Relaxed crystal structures

NbCrPt5 (P6/mmm), relaxed in r2SCAN:
{"group": "P6/mmm", "cell": {"a": 5.218, "c": 9.594}, "sites": [["Nb", "2e", 0, 0, 0.3401], ["Cr", "2c", "1/3", "2/3", 0], ["Pt", "1a", 0, 0, 0], ["Pt", "3g", 0.5, 0, 0.5], ["Pt", "6i", 0.5, 0, 0.2188]]}

NbCrPt5 (Cm), relaxed in r2SCAN:
{"group": "Cm", "cell": {"a": 8.933, "b": 3.88, "c": 6.248, "beta": 97.88}, "sites": [["Nb", "2a", 0, 0, 0], ["Pt", "2a", 0.7117, 0, 0.1441], ["Pt", "2a", 0.4387, 0, 0.2979], ["Cr", "2a", 0.1533, 0, 0.438], ["Pt", "2a", 0.855, 0, 0.5801], ["Pt", "2a", 0.5721, 0, 0.7178], ["Pt", "2a", 0.291, 0, 0.8677]]}

NbCrPt5 (I4/mmm), relaxed in r2SCAN:
{"group": "I4/mmm", "cell": {"a": 3.916, "c": 55.653}, "sites": [["Cr", "2a", 0, 0, 0], ["Cr", "2b", 0, 0, 0.5], ["Pt", "8g", 0, 0.5, 0.0331], ["Cr", "4e", 0, 0, 0.0694], ["Pt", "4e", 0, 0, 0.4313], ["Pt", "8g", 0, 0.5, 0.1052], ["Nb", "4e", 0, 0, 0.3593], ["Pt", "4e", 0, 0, 0.1401], ["Pt", "8g", 0, 0.5, 0.1772], ["Nb", "4e", 0, 0, 0.2135], ["Pt", "4e", 0, 0, 0.2865], ["Pt", "4d", 0, 0.5, 0.25]]}

NbCrPt5 (Amm2), relaxed in r2SCAN:
{"group": "Amm2", "cell": {"a": 3.93, "b": 3.924, "c": 27.663}, "sites": [["Cr", "2a", 0, 0, 0], ["Cr", "2b", 0.5, 0, 0.5022], ["Pt", "2b", 0.5, 0, 0.0699], ["Pt", "2a", 0, 0, 0.5702], ["Nb", "2a", 0, 0, 0.1439], ["Pt", "2b", 0.5, 0, 0.6415], ["Pt", "2b", 0.5, 0, 0.2157], ["Pt", "2a", 0, 0, 0.7157], ["Pt", "2a", 0, 0, 0.2908], ["Nb", "2b", 0.5, 0, 0.788], ["Pt", "2b", 0.5, 0, 0.3592], ["Pt", "2a", 0, 0, 0.8593], ["Pt", "2a", 0, 0, 0.4337], ["Pt", "2b", 0.5, 0, 0.9371]]}

NbCrPt5 (Amm2), relaxed in r2SCAN:
{"group": "Amm2", "cell": {"a": 3.918, "b": 3.917, "c": 138.554}, "sites": [["Cr", "2a", 0, 0, 0], ["Cr", "2b", 0.5, 0, 0.5004], ["Pt", "2b", 0.5, 0, 0.014], ["Pt", "2a", 0, 0, 0.514], ["Nb", "2a", 0, 0, 0.0288], ["Pt", "2b", 0.5, 0, 0.5283], ["Pt", "2b", 0.5, 0, 0.0432], ["Pt", "2a", 0, 0, 0.5432], ["Pt", "2a", 0, 0, 0.0578], ["Nb", "2b", 0.5, 0, 0.5579], ["Pt", "2b", 0.5, 0, 0.0725], ["Pt", "2a", 0, 0, 0.5725], ["Nb", "2a", 0, 0, 0.0871], ["Pt", "2b", 0.5, 0, 0.5872], ["Pt", "2b", 0.5, 0, 0.1018], ["Pt", "2a", 0, 0, 0.6018], ["Pt", "2a", 0, 0, 0.1164], ["Nb", "2b", 0.5, 0, 0.6164], ["Pt", "2b", 0.5, 0, 0.1311], ["Pt", "2a", 0, 0, 0.6311], ["Nb", "2a", 0, 0, 0.1457], ["Pt", "2b", 0.5, 0, 0.6457], ["Pt", "2b", 0.5, 0, 0.1603], ["Pt", "2a", 0, 0, 0.6603], ["Pt", "2a", 0, 0, 0.175], ["Nb", "2b", 0.5, 0, 0.675], ["Pt", "2b", 0.5, 0, 0.1896], ["Pt", "2a", 0, 0, 0.6896], ["Nb", "2a", 0, 0, 0.2043], ["Pt", "2b", 0.5, 0, 0.7043], ["Pt", "2b", 0.5, 0, 0.2189], ["Pt", "2a", 0, 0, 0.7189], ["Pt", "2a", 0, 0, 0.2335], ["Nb", "2b", 0.5, 0, 0.7335], ["Pt", "2b", 0.5, 0, 0.2482], ["Pt", "2a", 0, 0, 0.7482], ["Nb", "2a", 0, 0, 0.2628], ["Pt", "2b", 0.5, 0, 0.7628], ["Pt", "2b", 0.5, 0, 0.2774], ["Pt", "2a", 0, 0, 0.7774], ["Pt", "2a", 0, 0, 0.2925], ["Nb", "2b", 0.5, 0, 0.7919], ["Pt", "2b", 0.5, 0, 0.3062], ["Pt", "2a", 0, 0, 0.8062], ["Pt", "2a", 0, 0, 0.3212], ["Pt", "2b", 0.5, 0, 0.8218], ["Cr", "2b", 0.5, 0, 0.3346], ["Cr", "2a", 0, 0, 0.8346], ["Pt", "2a", 0, 0, 0.3477], ["Pt", "2b", 0.5, 0, 0.8476], ["Pt", "2b", 0.5, 0, 0.3629], ["Pt", "2a", 0, 0, 0.8629], ["Cr", "2a", 0, 0, 0.376], ["Cr", "2b", 0.5, 0, 0.876], ["Pt", "2b", 0.5, 0, 0.3891], ["Pt", "2a", 0, 0, 0.8891], ["Pt", "2a", 0, 0, 0.4043], ["Pt", "2b", 0.5, 0, 0.9043], ["Cr", "2b", 0.5, 0, 0.4174], ["Cr", "2a", 0, 0, 0.9174], ["Pt", "2a", 0, 0, 0.4305], ["Pt", "2b", 0.5, 0, 0.9305], ["Pt", "2b", 0.5, 0, 0.4457], ["Pt", "2a", 0, 0, 0.9457], ["Cr", "2a", 0, 0, 0.4588], ["Cr", "2b", 0.5, 0, 0.9588], ["Pt", "2b", 0.5, 0, 0.4719], ["Pt", "2a", 0, 0, 0.9719], ["Pt", "2a", 0, 0, 0.4871], ["Pt", "2b", 0.5, 0, 0.9871]]}

NbCrPt5 (Pm), relaxed in r2SCAN:
{"group": "Pm", "cell": {"a": 5.55, "b": 4.571, "c": 16.923, "beta": 94.73}, "sites": [["Cr", "1a", 0.012, 0, 0.048], ["Cr", "1a", 0.5101, 0, 0.0459], ["Cr", "1b", 0.9836, 0.5, 0.9457], ["Cr", "1b", 0.4892, 0.5, 0.9489], ["Pt", "1a", 0.2961, 0, 0.1844], ["Pt", "1a", 0.7929, 0, 0.1846], ["Pt", "1b", 0.2711, 0.5, 0.0849], ["Pt", "1b", 0.7705, 0.5, 0.0843], ["Nb", "1a", 0.0806, 0, 0.3284], ["Pt", "1a", 0.5802, 0, 0.3268], ["Pt", "1b", 0.0564, 0.5, 0.2323], ["Nb", "1b", 0.5568, 0.5, 0.2339], ["Pt", "1a", 0.3679, 0, 0.4741], ["Pt", "1a", 0.8667, 0, 0.4741], ["Pt", "1b", 0.3422, 0.5, 0.3778], ["Pt", "1b", 0.8441, 0.5, 0.3778], ["Nb", "1a", 0.1538, 0, 0.6192], ["Pt", "1a", 0.6538, 0, 0.6191], ["Pt", "1b", 0.1305, 0.5, 0.5258], ["Nb", "1b", 0.63, 0.5, 0.5239], ["Pt", "1a", 0.4355, 0, 0.7616], ["Pt", "1a", 0.9426, 0, 0.7619], ["Pt", "1b", 0.417, 0.5, 0.666], ["Pt", "1b", 0.9146, 0.5, 0.6659], ["Pt", "1a", 0.2269, 0, 0.9116], ["Pt", "1a", 0.7289, 0, 0.914], ["Pt", "1b", 0.2029, 0.5, 0.8153], ["Pt", "1b", 0.7007, 0.5, 0.8126]]}

NbCrPt5 (C2/m), relaxed in r2SCAN:
{"group": "C2/m", "cell": {"a": 8.91, "b": 3.882, "c": 12.539, "beta": 97.9}, "sites": [["Nb", "4i", 0.078, 0, 0.1164], ["Pt", "4i", 0.3637, 0, 0.0382], ["Pt", "4i", 0.7856, 0, 0.1805], ["Pt", "4i", 0.5026, 0, 0.2513], ["Pt", "4i", 0.2198, 0, 0.3247], ["Cr", "4i", 0.9259, 0, 0.3975], ["Pt", "4i", 0.6356, 0, 0.4604]]}

NbCrPt5 (Immm), relaxed in r2SCAN:
{"group": "Immm", "cell": {"a": 3.909, "b": 7.939, "c": 27.487}, "sites": [["Cr", "2a", 0, 0, 0], ["Cr", "2d", 0.5, 0, 0.5], ["Cr", "4h", 0, 0.2478, 0.5], ["Pt", "4j", 0.5, 0, 0.068], ["Pt", "4i", 0, 0, 0.4343], ["Pt", "8l", 0, 0.2503, 0.0678], ["Nb", "4i", 0, 0, 0.1403], ["Pt", "4j", 0.5, 0, 0.357], ["Pt", "8l", 0, 0.256, 0.3582], ["Nb", "4i", 0, 0, 0.2885], ["Pt", "4j", 0.5, 0, 0.2139], ["Pt", "8l", 0, 0.2501, 0.2143]]}

NbCrPt5 (P4/nmm), relaxed in r2SCAN:
{"group": "P4/nmm", "origin": 2, "cell": {"a": 3.92, "c": 27.775}, "sites": [["Nb", "2c", 0.25, 0.25, 0.0729], ["Nb", "2c", 0.25, 0.25, 0.7822], ["Cr", "2c", 0.25, 0.25, 0.5002], ["Cr", "2c", 0.25, 0.25, 0.6362], ["Pt", "2a", 0.75, 0.25, 0], ["Pt", "2c", 0.25, 0.25, 0.2211], ["Pt", "2c", 0.25, 0.25, 0.3607], ["Pt", "2c", 0.25, 0.25, 0.9267], ["Pt", "4f", 0.75, 0.25, 0.1458], ["Pt", "4f", 0.75, 0.25, 0.2897], ["Pt", "4f", 0.75, 0.25, 0.4337]]}
